Relaxed structures: MgAl2Se4 on MoSeS

In the stack, the two sheets are strained by up to about 3% to share a cell.

The stack (Al6Mg3Mo4S4Se16), relaxed in r2SCAN+rVV10:
33
Lattice="6.5925 0 0 -3.2963 5.7093 0 0 0 30.1975" pbc="T T F"
Se -0.001 1.904 7.018
Se 3.294 1.903 7.013
Se -1.649 4.758 7.018
Se 1.649 4.759 7.018
Mo 0.001 0.002 8.694
Mo 1.645 2.857 8.69
Mo 4.943 2.855 8.69
Mo 0 5.707 8.69
S -0.003 1.906 10.2
S 3.29 1.901 10.18
S -1.648 4.755 10.2
S 1.653 4.761 10.2
Se 0.308 0.169 13.596
Se 3.61 2.076 13.621
Se 0.306 3.976 13.597
Al 4.707 0.167 14.683
Al 1.405 2.073 14.681
Al -1.886 3.98 14.685
Se 4.705 0.169 16.961
Se 1.408 2.073 16.96
Se -1.887 3.978 16.962
Mg 0.315 0.166 18.408
Mg 3.611 2.07 18.407
Mg 0.314 3.973 18.408
Se 2.509 0.17 19.863
Se -0.787 2.073 19.863
Se 2.509 3.976 19.863
Al 2.507 0.171 22.141
Al -0.789 2.074 22.141
Al 2.507 3.977 22.141
Se 0.308 0.17 23.224
Se 3.605 2.073 23.225
Se 0.308 3.976 23.224
